Relaxed surfaces of Se2Nb3Ta (P4mm)

Miller indices refer to the conventional cell with roughly a = 3.4 Å, c = 10.2 Å. A slab's termination, or an adsorbate's site, needn't be the most stable one. Unless it was free, the lattice is the bulk crystal's, which may come from another functional.

A (001) slab (6 Nb, 4 Se and 2 Ta atoms), relaxed in r2SCAN with the first 6 atoms held:
12
Lattice="3.3919 0 0 0 3.3919 0 0 0 32.2682" pbc="T T F"
Nb 1.696 1.696 11.811
Nb 0 0 13.457
Se 1.696 1.696 14.638
Se 0 0 17.63
Nb 1.696 1.696 18.795
Ta 0 0 20.467
Se 0 0 7.446
Nb 1.696 1.696 8.626
Ta 0 0 10.287
Nb 1.696 1.696 21.991
Nb 0 0 23.628
Se 1.696 1.696 24.821

A (110) slab (15 Nb, 10 Se and 5 Ta atoms), relaxed in r2SCAN:
30
Lattice="4.7969 0 0 0 10.18 0 0 0 24.4938" pbc="T T F"
Se 2.398 1.875 6.989
Se 0 8.331 7.036
Nb 0 2.721 7.633
Nb 0 5.763 7.63
Ta 2.398 4.388 7.697
Nb 2.398 7.418 7.657
Se 0 1.377 9.841
Nb 2.398 2.574 9.823
Nb 0 7.597 9.814
Se 2.398 8.802 9.844
Ta 0 4.279 9.918
Nb 2.398 5.916 9.927
Se 2.398 1.484 12.247
Nb 0 2.615 12.247
Ta 2.398 4.31 12.247
Nb 0 5.889 12.247
Nb 2.398 7.57 12.247
Se 0 8.702 12.247
Ta 0 4.279 14.576
Nb 2.398 5.916 14.567
Se 0 1.377 14.653
Nb 2.398 2.574 14.671
Nb 0 7.597 14.68
Se 2.398 8.802 14.65
Ta 2.398 4.388 16.797
Nb 2.398 7.418 16.837
Nb 0 2.721 16.861
Nb 0 5.763 16.864
Se 2.398 1.875 17.505
Se 0 8.331 17.458

A (212) slab (24 Nb, 16 Se and 8 Ta atoms), relaxed in r2SCAN with the first 18 atoms held:
48
Lattice="7.5846 0 0 1.5169 10.6225 0 0 0 26.238" pbc="T T F"
Se 7.585 10.488 11.001
Nb 3.034 4.297 11.263
Nb 5.309 6.092 11.519
Ta 7.585 7.769 11.811
Nb 2.275 9.587 12.061
Se 5.309 3.382 12.327
Se 3.034 0.298 12.455
Nb 7.585 4.731 12.717
Nb 2.275 6.525 12.973
Ta 4.551 8.202 13.265
Nb 6.826 10.021 13.514
Se 2.275 3.815 13.781
Se 7.585 0.732 13.908
Nb 4.551 5.164 14.17
Nb 6.826 6.959 14.427
Ta 1.517 8.635 14.719
Nb 3.792 10.454 14.968
Se 6.826 4.249 15.234
Se 6.794 4.889 7.23
Ta 1.32 6.566 7.735
Nb 3.739 8.14 7.944
Se 6.156 9.256 7.866
Nb 1.381 3.863 8.441
Nb 3.749 5.388 8.632
Se 3.812 2.761 9.04
Ta 6.106 6.818 9.035
Nb 8.342 8.724 9.193
Se 2.988 10.107 9.472
Nb 6.118 3.971 9.806
Nb 8.388 5.706 10.212
Ta 3.059 7.402 10.406
Nb 5.299 9.251 10.536
Se 0.737 2.944 10.775
Se 4.571 1.175 15.456
Nb 1.522 5.504 15.686
Nb 3.771 7.329 15.835
Ta 6.029 9.018 16.007
Nb 6.768 0.166 16.449
Se 3.835 4.64 16.767
Nb 6.065 6.046 17.039
Se 1.508 1.353 17.209
Nb 8.308 7.97 17.254
Ta 3.118 9.361 17.517
Nb 3.971 0.249 17.798
Nb 3.072 6.629 18.26
Se 8.235 5.495 18.374
Nb 5.527 8.198 18.54
Se 7.638 9.944 19.039

A (113) slab (18 Nb, 12 Se and 6 Ta atoms), relaxed in r2SCAN with the first 16 atoms held:
36
Lattice="4.7969 0 0 2.3984 12.4662 0 0 0 28.8419" pbc="T T F"
Nb 4.797 3.399 11.925
Nb 4.797 11.872 12.04
Nb 2.398 4.744 12.876
Ta 4.797 0.771 13.005
Se 4.797 9.536 13.326
Se 4.797 5.708 13.558
Nb 2.398 2.015 13.884
Nb 2.398 10.487 13.998
Nb 4.797 3.359 14.834
Ta 4.797 11.852 14.963
Se 2.398 8.151 15.284
Se 2.398 4.324 15.516
Nb 4.797 0.63 15.843
Nb 4.797 9.103 15.957
Nb 2.398 1.975 16.793
Ta 2.398 10.468 16.922
Se 4.797 1.717 7.228
Nb 2.398 2.058 8.256
Ta 4.797 3.404 9.216
Se 4.797 12.17 9.35
Nb 4.797 0.736 9.942
Nb 2.398 4.56 9.965
Ta 2.398 2.054 11.029
Nb 4.797 5.887 10.969
Se 2.398 6.97 11.035
Se 2.398 10.954 11.369
Se 4.797 2.904 17.473
Se 4.797 6.882 17.849
Nb 4.797 11.822 17.807
Nb 2.398 7.928 17.868
Ta 4.797 9.321 18.798
Nb 4.797 0.643 18.898
Se 2.398 1.691 19.489
Nb 2.398 10.4 19.654
Nb 4.797 11.787 20.545
Se 2.398 12.166 21.599

A (113) slab (27 Nb, 18 Se and 9 Ta atoms), relaxed in r2SCAN with the first 17 atoms held:
54
Lattice="4.7969 0 0 2.3984 12.4662 0 0 0 34.7177" pbc="T T F"
Ta 4.797 11.852 14.963
Se 2.398 8.151 15.284
Se 2.398 4.324 15.516
Nb 4.797 0.63 15.843
Nb 4.797 9.103 15.957
Nb 2.398 1.975 16.793
Ta 2.398 10.468 16.922
Se 4.797 6.767 17.243
Se 4.797 2.939 17.475
Nb 4.797 11.712 17.801
Nb 2.398 7.718 17.916
Nb 4.797 0.591 18.752
Ta 4.797 9.084 18.881
Se 2.398 5.383 19.202
Se 2.398 1.555 19.433
Nb 2.398 10.328 19.76
Nb 4.797 6.334 19.874
Se 4.797 1.829 7.333
Nb 2.398 2.17 8.354
Ta 4.797 3.492 9.347
Se 4.797 12.236 9.359
Nb 4.797 0.773 10.011
Nb 2.398 4.652 10.094
Ta 2.398 2.097 11.093
Nb 4.797 5.98 11.074
Se 2.398 7.097 11.07
Se 2.398 10.929 11.356
Nb 4.797 3.414 12.039
Nb 4.797 11.873 12.009
Nb 2.398 4.887 12.892
Ta 4.797 0.757 13.018
Se 4.797 9.536 13.329
Se 4.797 5.812 13.656
Nb 2.398 2.018 13.913
Nb 2.398 10.493 14
Nb 4.797 3.415 14.831
Nb 4.797 11.664 20.719
Ta 2.398 7.71 20.821
Se 4.797 3.931 21.065
Se 4.797 0.162 21.393
Nb 4.797 8.971 21.717
Nb 2.398 4.847 21.809
Ta 4.797 6.314 22.705
Nb 2.398 10.297 22.726
Se 4.797 11.245 23.381
Nb 4.797 3.711 23.645
Nb 2.398 7.635 23.64
Se 2.398 2.638 23.669
Ta 2.398 5.09 24.57
Nb 4.797 8.927 24.734
Nb 4.797 6.169 25.428
Se 2.398 9.948 25.378
Nb 2.398 7.536 26.348
Se 4.797 7.91 27.399

A (112) slab (15 Nb, 10 Se and 5 Ta atoms), relaxed in r2SCAN with the first 12 atoms held:
30
Lattice="4.7969 0 0 0 11.2536 0 0 0 26.6425" pbc="T T F"
Nb 0 4.276 11.478
Se 0 10.563 11.789
Nb 2.398 5.766 12.18
Nb 2.398 0.364 12.286
Se 0 6.834 12.684
Ta 0 1.876 12.999
Nb 2.398 3.254 13.648
Se 2.398 9.541 13.959
Nb 0 4.744 14.35
Nb 0 10.595 14.456
Se 2.398 5.812 14.853
Ta 2.398 0.854 15.168
Se 0 1.814 7.134
Nb 2.398 2.323 8.082
Ta 0 3.81 8.808
Nb 2.398 5.075 9.323
Se 2.398 0.201 9.582
Nb 0 1.313 10.023
Se 2.398 7.631 9.963
Nb 0 6.564 10.092
Ta 2.398 2.799 10.825
Nb 0 2.331 15.806
Nb 2.398 9.734 16.543
Nb 2.398 3.793 16.61
Se 0 8.714 16.748
Se 0 4.918 17.048
Ta 0 0.024 17.216
Nb 2.398 1.228 17.862
Nb 0 2.752 18.497
Se 2.398 3.333 19.441
